Relaxed crystal structures

Ca16Ge15O46(CO2) (P-1), relaxed in r2SCANh:
{"group": "P-1", "cell": {"a": 10.518, "b": 10.526, "c": 10.583, "alpha": 119.72, "beta": 90.59, "gamma": 119.37}, "sites": [["Ca", "2i", 0.128, 0.2289, 0.872], ["Ca", "2i", 0.1294, 0.2639, 0.3807], ["Ca", "2i", 0.1289, 0.7385, 0.8702], ["Ca", "2i", 0.1328, 0.775, 0.3864], ["Ca", "2i", 0.362, 0.2594, 0.6066], ["Ca", "2i", 0.3722, 0.7568, 0.6275], ["Ca", "2i", 0.3824, 0.2401, 0.1333], ["Ca", "2i", 0.3823, 0.7433, 0.1263], ["Ge", "1a", 0, 0, 0], ["Ge", "1b", 0, 0, 0.5], ["Ge", "1c", 0, 0.5, 0], ["Ge", "1d", 0.5, 0, 0], ["Ge", "1e", 0.5, 0.5, 0], ["Ge", "1f", 0.5, 0, 0.5], ["Ge", "1g", 0, 0.5, 0.5], ["Ge", "2i", 0.2404, 0.4941, 0.2318], ["Ge", "2i", 0.2411, 0.9875, 0.2412], ["Ge", "2i", 0.2445, 0.4998, 0.7589], ["Ge", "2i", 0.2511, 0.0008, 0.7508], ["C", "1h", 0.5, 0.5, 0.5], ["O", "2i", 0.083, 0.4703, 0.8381], ["O", "2i", 0.0869, 0.9518, 0.341], ["O", "2i", 0.0913, 0.9726, 0.842], ["O", "2i", 0.1076, 0.9434, 0.0764], ["O", "2i", 0.1114, 0.4637, 0.3478], ["O", "2i", 0.1198, 0.2449, 0.5903], ["O", "2i", 0.1218, 0.7487, 0.5931], ["O", "2i", 0.1245, 0.4611, 0.0808], ["O", "2i", 0.1486, 0.5353, 0.63], ["O", "2i", 0.1607, 0.7463, 0.1228], ["O", "2i", 0.1632, 0.0375, 0.6285], ["O", "2i", 0.1713, 0.2575, 0.1358], ["O", "2i", 0.3197, 0.2156, 0.3542], ["O", "2i", 0.3346, 0.4703, 0.8926], ["O", "2i", 0.3412, 0.9668, 0.8731], ["O", "2i", 0.3472, 0.7378, 0.3802], ["O", "2i", 0.3684, 0.0181, 0.4049], ["O", "2i", 0.3685, 0.7537, 0.914], ["O", "2i", 0.3793, 0.2515, 0.9107], ["O", "2i", 0.3879, 0.5247, 0.6728], ["O", "2i", 0.4047, 0.0173, 0.6537], ["O", "2i", 0.4079, 0.0361, 0.1546], ["O", "2i", 0.4151, 0.5389, 0.1714], ["O", "2i", 0.4239, 0.5226, 0.4418]]}

Ca16Ge15O48N (P-1), relaxed in r2SCANh:
{"group": "P-1", "cell": {"a": 10.495, "b": 10.496, "c": 10.501, "alpha": 89.98, "beta": 60.03, "gamma": 60.08}, "sites": [["Ca", "2i", 0.2279, 0.1416, 0.3816], ["Ca", "2i", 0.2336, 0.3949, 0.1248], ["Ca", "2i", 0.2351, 0.6398, 0.8706], ["Ca", "2i", 0.2381, 0.8878, 0.6255], ["Ca", "2i", 0.2622, 0.1095, 0.8762], ["Ca", "2i", 0.266, 0.8581, 0.1217], ["Ca", "2i", 0.2691, 0.6049, 0.3862], ["Ca", "2i", 0.2768, 0.3592, 0.6182], ["Ge", "1a", 0, 0, 0], ["Ge", "1b", 0, 0, 0.5], ["Ge", "1c", 0, 0.5, 0], ["Ge", "1d", 0.5, 0, 0], ["Ge", "1e", 0.5, 0.5, 0], ["Ge", "1f", 0.5, 0, 0.5], ["Ge", "1g", 0, 0.5, 0.5], ["Ge", "2i", 0.0005, 0.7492, 0.2499], ["Ge", "2i", 0.0038, 0.2477, 0.2475], ["Ge", "2i", 0.4971, 0.2507, 0.7568], ["Ge", "2i", 0.4983, 0.2485, 0.2499], ["N", "1h", 0.5, 0.5, 0.5], ["O", "2i", 0.024, 0.8832, 0.3434], ["O", "2i", 0.03, 0.8432, 0.5922], ["O", "2i", 0.0306, 0.3803, 0.8397], ["O", "2i", 0.0335, 0.1255, 0.8749], ["O", "2i", 0.0343, 0.8723, 0.8443], ["O", "2i", 0.0374, 0.3396, 0.0882], ["O", "2i", 0.0383, 0.3693, 0.3421], ["O", "2i", 0.0386, 0.6241, 0.3736], ["O", "2i", 0.2455, 0.5913, 0.6312], ["O", "2i", 0.2485, 0.3727, 0.4106], ["O", "2i", 0.2502, 0.8755, 0.9076], ["O", "2i", 0.2511, 0.0889, 0.1246], ["O", "2i", 0.2509, 0.1252, 0.5911], ["O", "2i", 0.2509, 0.4106, 0.8752], ["O", "2i", 0.2507, 0.6249, 0.0882], ["O", "2i", 0.2537, 0.9039, 0.3759], ["O", "2i", 0.4597, 0.6302, 0.1594], ["O", "2i", 0.4613, 0.6575, 0.4149], ["O", "2i", 0.4626, 0.1337, 0.6575], ["O", "2i", 0.4639, 0.1613, 0.9129], ["O", "2i", 0.465, 0.878, 0.6263], ["O", "2i", 0.4657, 0.3736, 0.1247], ["O", "2i", 0.472, 0.1172, 0.1596], ["O", "2i", 0.4723, 0.6218, 0.6589]]}

Ca16Ge15SbO48 (P-1), relaxed in r2SCANh:
{"group": "P-1", "cell": {"a": 10.55, "b": 10.574, "c": 10.574, "alpha": 60.23, "beta": 60.09, "gamma": 60.09}, "sites": [["Ca", "2i", 0.1184, 0.6112, 0.6464], ["Ca", "2i", 0.1283, 0.1092, 0.1415], ["Ca", "2i", 0.1276, 0.1426, 0.6082], ["Ca", "2i", 0.1298, 0.6422, 0.1066], ["Ca", "2i", 0.3659, 0.3912, 0.3548], ["Ca", "2i", 0.3685, 0.8699, 0.3878], ["Ca", "2i", 0.3692, 0.355, 0.8999], ["Ca", "2i", 0.3722, 0.8934, 0.8568], ["Ge", "1a", 0, 0, 0], ["Ge", "1b", 0, 0, 0.5], ["Ge", "1c", 0, 0.5, 0], ["Ge", "1d", 0.5, 0, 0], ["Ge", "1e", 0.5, 0.5, 0], ["Ge", "1f", 0.5, 0, 0.5], ["Ge", "1g", 0, 0.5, 0.5], ["Ge", "2i", 0.2468, 0.2483, 0.7527], ["Ge", "2i", 0.2477, 0.7528, 0.2471], ["Ge", "2i", 0.2484, 0.7531, 0.7513], ["Ge", "2i", 0.2502, 0.2498, 0.2503], ["Sb", "1h", 0.5, 0.5, 0.5], ["O", "2i", 0.0897, 0.3794, 0.872], ["O", "2i", 0.09, 0.8698, 0.8813], ["O", "2i", 0.0914, 0.8845, 0.3658], ["O", "2i", 0.096, 0.3693, 0.3806], ["O", "2i", 0.122, 0.6273, 0.3401], ["O", "2i", 0.1235, 0.1249, 0.8402], ["O", "2i", 0.1249, 0.3414, 0.1255], ["O", "2i", 0.1281, 0.8407, 0.6222], ["O", "2i", 0.1556, 0.0951, 0.3752], ["O", "2i", 0.1595, 0.3779, 0.5909], ["O", "2i", 0.161, 0.5911, 0.8719], ["O", "2i", 0.1607, 0.8755, 0.0879], ["O", "2i", 0.3312, 0.6297, 0.4113], ["O", "2i", 0.3391, 0.9122, 0.6263], ["O", "2i", 0.3395, 0.1235, 0.9106], ["O", "2i", 0.3413, 0.4081, 0.1239], ["O", "2i", 0.3701, 0.3733, 0.6688], ["O", "2i", 0.3741, 0.6606, 0.8771], ["O", "2i", 0.3762, 0.1568, 0.3743], ["O", "2i", 0.3772, 0.8725, 0.1588], ["O", "2i", 0.4062, 0.1278, 0.1228], ["O", "2i", 0.4073, 0.1216, 0.6297], ["O", "2i", 0.4079, 0.6167, 0.1337], ["O", "2i", 0.412, 0.6379, 0.6188]]}

Ca16Ge15SiO48 (P-1), relaxed in r2SCANh:
{"group": "P-1", "cell": {"a": 10.47, "b": 10.478, "c": 10.48, "alpha": 60.12, "beta": 60.04, "gamma": 60.03}, "sites": [["Ca", "2i", 0.1212, 0.1407, 0.1093], ["Ca", "2i", 0.1219, 0.1098, 0.6414], ["Ca", "2i", 0.1224, 0.609, 0.1405], ["Ca", "2i", 0.1259, 0.6397, 0.6092], ["Ca", "2i", 0.3774, 0.8588, 0.8921], ["Ca", "2i", 0.3789, 0.362, 0.3911], ["Ca", "2i", 0.3791, 0.3922, 0.856], ["Ca", "2i", 0.3801, 0.8874, 0.3599], ["Ge", "1a", 0, 0, 0], ["Ge", "1b", 0, 0, 0.5], ["Ge", "1c", 0, 0.5, 0], ["Ge", "1d", 0.5, 0, 0], ["Ge", "1e", 0.5, 0.5, 0], ["Ge", "1f", 0.5, 0, 0.5], ["Ge", "1g", 0, 0.5, 0.5], ["Ge", "2i", 0.25, 0.2496, 0.2505], ["Ge", "2i", 0.2508, 0.2518, 0.7488], ["Ge", "2i", 0.2512, 0.749, 0.2517], ["Ge", "2i", 0.2516, 0.7494, 0.7483], ["Si", "1h", 0.5, 0.5, 0.5], ["O", "2i", 0.0897, 0.3754, 0.1598], ["O", "2i", 0.0916, 0.1587, 0.8747], ["O", "2i", 0.0924, 0.6581, 0.3768], ["O", "2i", 0.0921, 0.8722, 0.6583], ["O", "2i", 0.1239, 0.4093, 0.6264], ["O", "2i", 0.125, 0.125, 0.4101], ["O", "2i", 0.1261, 0.9076, 0.1251], ["O", "2i", 0.1281, 0.6233, 0.9067], ["O", "2i", 0.157, 0.88, 0.8696], ["O", "2i", 0.1575, 0.3688, 0.8814], ["O", "2i", 0.158, 0.871, 0.379], ["O", "2i", 0.1591, 0.3804, 0.3699], ["O", "2i", 0.3417, 0.1186, 0.1311], ["O", "2i", 0.3433, 0.1334, 0.6177], ["O", "2i", 0.3433, 0.6274, 0.1235], ["O", "2i", 0.3516, 0.6174, 0.6243], ["O", "2i", 0.3731, 0.8767, 0.591], ["O", "2i", 0.3748, 0.3751, 0.0898], ["O", "2i", 0.3762, 0.0927, 0.8725], ["O", "2i", 0.3787, 0.5915, 0.3797], ["O", "2i", 0.4086, 0.35, 0.6216], ["O", "2i", 0.4088, 0.6267, 0.8413], ["O", "2i", 0.4096, 0.8406, 0.1239], ["O", "2i", 0.4106, 0.1246, 0.3403]]}

Ca16AlGe15O48 (P-1), relaxed in r2SCANh:
{"group": "P-1", "cell": {"a": 10.496, "b": 10.501, "c": 10.509, "alpha": 89.97, "beta": 60.06, "gamma": 60.03}, "sites": [["Ca", "2i", 0.2286, 0.8917, 0.6441], ["Ca", "2i", 0.233, 0.1394, 0.8917], ["Ca", "2i", 0.2325, 0.3898, 0.1399], ["Ca", "2i", 0.2368, 0.6418, 0.3915], ["Ca", "2i", 0.258, 0.863, 0.109], ["Ca", "2i", 0.2614, 0.3614, 0.6115], ["Ca", "2i", 0.2662, 0.6144, 0.8606], ["Ca", "2i", 0.2698, 0.1085, 0.3591], ["Al", "1a", 0, 0, 0], ["Ge", "1b", 0, 0, 0.5], ["Ge", "1c", 0, 0.5, 0], ["Ge", "1d", 0.5, 0, 0], ["Ge", "1e", 0.5, 0.5, 0], ["Ge", "1f", 0.5, 0, 0.5], ["Ge", "1g", 0, 0.5, 0.5], ["Ge", "1h", 0.5, 0.5, 0.5], ["Ge", "2i", 0.0004, 0.7503, 0.2491], ["Ge", "2i", 0.0007, 0.2485, 0.2489], ["Ge", "2i", 0.4987, 0.7508, 0.7502], ["Ge", "2i", 0.4996, 0.2503, 0.7507], ["O", "2i", 0.0266, 0.1252, 0.8723], ["O", "2i", 0.0282, 0.1294, 0.3798], ["O", "2i", 0.0293, 0.0976, 0.1263], ["O", "2i", 0.029, 0.6278, 0.8788], ["O", "2i", 0.0329, 0.5924, 0.6253], ["O", "2i", 0.0341, 0.3748, 0.8415], ["O", "2i", 0.0347, 0.6214, 0.3712], ["O", "2i", 0.0361, 0.8734, 0.3418], ["O", "2i", 0.2495, 0.1225, 0.5929], ["O", "2i", 0.2499, 0.3429, 0.3738], ["O", "2i", 0.2503, 0.3742, 0.9094], ["O", "2i", 0.2508, 0.1586, 0.1238], ["O", "2i", 0.2509, 0.6209, 0.0925], ["O", "2i", 0.2512, 0.6578, 0.623], ["O", "2i", 0.2507, 0.875, 0.4101], ["O", "2i", 0.2527, 0.8473, 0.8714], ["O", "2i", 0.46, 0.88, 0.13], ["O", "2i", 0.4605, 0.3815, 0.6318], ["O", "2i", 0.4646, 0.1243, 0.6607], ["O", "2i", 0.4654, 0.6244, 0.1594], ["O", "2i", 0.4664, 0.4087, 0.3747], ["O", "2i", 0.4686, 0.9093, 0.8725], ["O", "2i", 0.4772, 0.3669, 0.1171], ["O", "2i", 0.4777, 0.8668, 0.6154]]}

Ca16GaGe15O48 (P-1), relaxed in r2SCANh:
{"group": "P-1", "cell": {"a": 10.511, "b": 10.522, "c": 10.525, "alpha": 89.96, "beta": 60.06, "gamma": 60.05}, "sites": [["Ca", "2i", 0.2268, 0.141, 0.8936], ["Ca", "2i", 0.2322, 0.6408, 0.3904], ["Ca", "2i", 0.2352, 0.8916, 0.6442], ["Ca", "2i", 0.2377, 0.3906, 0.1394], ["Ca", "2i", 0.2612, 0.6118, 0.8597], ["Ca", "2i", 0.2638, 0.1073, 0.3576], ["Ca", "2i", 0.2662, 0.8605, 0.1084], ["Ca", "2i", 0.2696, 0.3588, 0.6098], ["Ga", "1a", 0, 0, 0], ["Ge", "1b", 0, 0, 0.5], ["Ge", "1c", 0, 0.5, 0], ["Ge", "1d", 0.5, 0, 0], ["Ge", "1e", 0.5, 0.5, 0], ["Ge", "1f", 0.5, 0, 0.5], ["Ge", "1g", 0, 0.5, 0.5], ["Ge", "1h", 0.5, 0.5, 0.5], ["Ge", "2i", 0.0002, 0.2502, 0.7493], ["Ge", "2i", 0.0007, 0.7493, 0.7493], ["Ge", "2i", 0.499, 0.2497, 0.2503], ["Ge", "2i", 0.4998, 0.25, 0.7502], ["O", "2i", 0.0255, 0.3818, 0.6316], ["O", "2i", 0.0246, 0.8762, 0.1346], ["O", "2i", 0.0331, 0.8384, 0.8703], ["O", "2i", 0.0343, 0.126, 0.5896], ["O", "2i", 0.0341, 0.3411, 0.3756], ["O", "2i", 0.034, 0.6241, 0.0912], ["O", "2i", 0.037, 0.3714, 0.1209], ["O", "2i", 0.0386, 0.8696, 0.6181], ["O", "2i", 0.2499, 0.3748, 0.8415], ["O", "2i", 0.2502, 0.4083, 0.3759], ["O", "2i", 0.25, 0.8748, 0.3399], ["O", "2i", 0.2505, 0.0908, 0.1257], ["O", "2i", 0.2508, 0.59, 0.622], ["O", "2i", 0.2513, 0.6239, 0.1581], ["O", "2i", 0.2518, 0.1264, 0.6578], ["O", "2i", 0.259, 0.9032, 0.8721], ["O", "2i", 0.4604, 0.1308, 0.3819], ["O", "2i", 0.4632, 0.1598, 0.1256], ["O", "2i", 0.464, 0.8753, 0.41], ["O", "2i", 0.4649, 0.6283, 0.8792], ["O", "2i", 0.4663, 0.6581, 0.6245], ["O", "2i", 0.4665, 0.3743, 0.9087], ["O", "2i", 0.4711, 0.1199, 0.8697], ["O", "2i", 0.4746, 0.6186, 0.3681]]}

Ca16SnGe15O48 (P-1), relaxed in r2SCANh:
{"group": "P-1", "cell": {"a": 10.528, "b": 10.546, "c": 10.551, "alpha": 60.22, "beta": 60.08, "gamma": 60.08}, "sites": [["Ca", "2i", 0.1278, 0.6427, 0.6068], ["Ca", "2i", 0.1305, 0.1104, 0.6343], ["Ca", "2i", 0.1296, 0.6022, 0.1441], ["Ca", "2i", 0.1331, 0.1443, 0.1079], ["Ca", "2i", 0.3697, 0.3937, 0.8579], ["Ca", "2i", 0.3719, 0.892, 0.3566], ["Ca", "2i", 0.3727, 0.3582, 0.3903], ["Ca", "2i", 0.3785, 0.8537, 0.8912], ["Sn", "1a", 0, 0, 0], ["Ge", "1b", 0, 0, 0.5], ["Ge", "1c", 0, 0.5, 0], ["Ge", "1d", 0.5, 0, 0], ["Ge", "1e", 0.5, 0.5, 0], ["Ge", "1f", 0.5, 0, 0.5], ["Ge", "1g", 0, 0.5, 0.5], ["Ge", "1h", 0.5, 0.5, 0.5], ["Ge", "2i", 0.2498, 0.2497, 0.2504], ["Ge", "2i", 0.2505, 0.7495, 0.7474], ["Ge", "2i", 0.2523, 0.747, 0.2514], ["Ge", "2i", 0.2528, 0.251, 0.7476], ["O", "2i", 0.0912, 0.878, 0.8591], ["O", "2i", 0.0923, 0.3671, 0.8829], ["O", "2i", 0.0923, 0.8703, 0.3791], ["O", "2i", 0.0935, 0.3785, 0.3709], ["O", "2i", 0.122, 0.3408, 0.6272], ["O", "2i", 0.1238, 0.1261, 0.3419], ["O", "2i", 0.1268, 0.6212, 0.8393], ["O", "2i", 0.1325, 0.8278, 0.1302], ["O", "2i", 0.1591, 0.3756, 0.092], ["O", "2i", 0.1613, 0.5874, 0.3795], ["O", "2i", 0.1619, 0.8729, 0.5863], ["O", "2i", 0.173, 0.0908, 0.8679], ["O", "2i", 0.3395, 0.4111, 0.6245], ["O", "2i", 0.3394, 0.6275, 0.9095], ["O", "2i", 0.3406, 0.9091, 0.1225], ["O", "2i", 0.3424, 0.1248, 0.4066], ["O", "2i", 0.3733, 0.8776, 0.6597], ["O", "2i", 0.3753, 0.3743, 0.1588], ["O", "2i", 0.3764, 0.6595, 0.3749], ["O", "2i", 0.3798, 0.1607, 0.8721], ["O", "2i", 0.4049, 0.1195, 0.131], ["O", "2i", 0.4089, 0.619, 0.6304], ["O", "2i", 0.4109, 0.1351, 0.6132], ["O", "2i", 0.4119, 0.6259, 0.1217]]}

Ca16HfGe15O48 (P-1), relaxed in r2SCANh:
{"group": "P-1", "cell": {"a": 10.538, "b": 10.554, "c": 10.563, "alpha": 60.22, "beta": 60.1, "gamma": 60.07}, "sites": [["Ca", "2i", 0.1273, 0.6427, 0.607], ["Ca", "2i", 0.1296, 0.6027, 0.1442], ["Ca", "2i", 0.131, 0.1111, 0.6317], ["Ca", "2i", 0.1323, 0.1447, 0.1083], ["Ca", "2i", 0.3693, 0.3936, 0.8584], ["Ca", "2i", 0.3715, 0.8927, 0.356], ["Ca", "2i", 0.3725, 0.3579, 0.3902], ["Ca", "2i", 0.379, 0.8541, 0.8905], ["Hf", "1a", 0, 0, 0], ["Ge", "1b", 0, 0, 0.5], ["Ge", "1c", 0, 0.5, 0], ["Ge", "1d", 0.5, 0, 0], ["Ge", "1e", 0.5, 0.5, 0], ["Ge", "1f", 0.5, 0, 0.5], ["Ge", "1g", 0, 0.5, 0.5], ["Ge", "1h", 0.5, 0.5, 0.5], ["Ge", "2i", 0.2499, 0.25, 0.2499], ["Ge", "2i", 0.251, 0.7489, 0.7465], ["Ge", "2i", 0.2532, 0.7461, 0.2519], ["Ge", "2i", 0.2538, 0.2514, 0.747], ["O", "2i", 0.0922, 0.3674, 0.883], ["O", "2i", 0.0923, 0.8707, 0.3792], ["O", "2i", 0.0938, 0.3785, 0.3708], ["O", "2i", 0.0956, 0.8752, 0.8592], ["O", "2i", 0.1219, 0.341, 0.6271], ["O", "2i", 0.1238, 0.1264, 0.3419], ["O", "2i", 0.1271, 0.6208, 0.8391], ["O", "2i", 0.1338, 0.8296, 0.1316], ["O", "2i", 0.1591, 0.3756, 0.092], ["O", "2i", 0.1613, 0.5872, 0.38], ["O", "2i", 0.162, 0.873, 0.5858], ["O", "2i", 0.1711, 0.095, 0.8668], ["O", "2i", 0.3394, 0.4115, 0.6243], ["O", "2i", 0.3399, 0.6274, 0.9095], ["O", "2i", 0.3407, 0.9096, 0.1224], ["O", "2i", 0.3428, 0.1251, 0.406], ["O", "2i", 0.3732, 0.8781, 0.6593], ["O", "2i", 0.3751, 0.3745, 0.1588], ["O", "2i", 0.3765, 0.6596, 0.3751], ["O", "2i", 0.3801, 0.1608, 0.872], ["O", "2i", 0.405, 0.1198, 0.1308], ["O", "2i", 0.4094, 0.6187, 0.6305], ["O", "2i", 0.4114, 0.1354, 0.6127], ["O", "2i", 0.4123, 0.6259, 0.1215]]}

Ca16ZrGe15O48 (P-1), relaxed in r2SCANh:
{"group": "P-1", "cell": {"a": 10.542, "b": 10.559, "c": 10.568, "alpha": 60.23, "beta": 60.1, "gamma": 60.07}, "sites": [["Ca", "2i", 0.1271, 0.6427, 0.6071], ["Ca", "2i", 0.1296, 0.6025, 0.1443], ["Ca", "2i", 0.1312, 0.1112, 0.6314], ["Ca", "2i", 0.1325, 0.1448, 0.1082], ["Ca", "2i", 0.3691, 0.3937, 0.8585], ["Ca", "2i", 0.3715, 0.8929, 0.3559], ["Ca", "2i", 0.3725, 0.3579, 0.39], ["Ca", "2i", 0.3792, 0.8538, 0.8906], ["Zr", "1a", 0, 0, 0], ["Ge", "1b", 0, 0, 0.5], ["Ge", "1c", 0, 0.5, 0], ["Ge", "1d", 0.5, 0, 0], ["Ge", "1e", 0.5, 0.5, 0], ["Ge", "1f", 0.5, 0, 0.5], ["Ge", "1g", 0, 0.5, 0.5], ["Ge", "1h", 0.5, 0.5, 0.5], ["Ge", "2i", 0.2499, 0.25, 0.2499], ["Ge", "2i", 0.2513, 0.7487, 0.7462], ["Ge", "2i", 0.2541, 0.2517, 0.7466], ["Ge", "2i", 0.2535, 0.7458, 0.2522], ["O", "2i", 0.0922, 0.3673, 0.8831], ["O", "2i", 0.0922, 0.8707, 0.3792], ["O", "2i", 0.0939, 0.3784, 0.3708], ["O", "2i", 0.0959, 0.8747, 0.8586], ["O", "2i", 0.1217, 0.3411, 0.6272], ["O", "2i", 0.1238, 0.1265, 0.3419], ["O", "2i", 0.1273, 0.6204, 0.839], ["O", "2i", 0.1345, 0.8288, 0.1322], ["O", "2i", 0.159, 0.3756, 0.0922], ["O", "2i", 0.1613, 0.587, 0.3804], ["O", "2i", 0.1622, 0.8729, 0.5855], ["O", "2i", 0.172, 0.0953, 0.8662], ["O", "2i", 0.3393, 0.4118, 0.6243], ["O", "2i", 0.3399, 0.6275, 0.9096], ["O", "2i", 0.3407, 0.9096, 0.1223], ["O", "2i", 0.3429, 0.1251, 0.4058], ["O", "2i", 0.3731, 0.8783, 0.6593], ["O", "2i", 0.3751, 0.3745, 0.1587], ["O", "2i", 0.3766, 0.6597, 0.3752], ["O", "2i", 0.3804, 0.161, 0.8718], ["O", "2i", 0.4049, 0.1199, 0.1308], ["O", "2i", 0.4097, 0.6185, 0.6305], ["O", "2i", 0.4116, 0.1358, 0.6121], ["O", "2i", 0.4126, 0.6256, 0.1218]]}

CaZrO3 (Pnma), relaxed in r2SCANh:
{"group": "Pnma", "cell": {"a": 5.758, "b": 7.998, "c": 5.571}, "sites": [["Ca", "4c", 0.0512, 0.25, 0.4864], ["Zr", "4a", 0, 0, 0], ["O", "4c", 0.4585, 0.25, 0.6072], ["O", "8d", 0.2003, 0.5569, 0.6978]]}
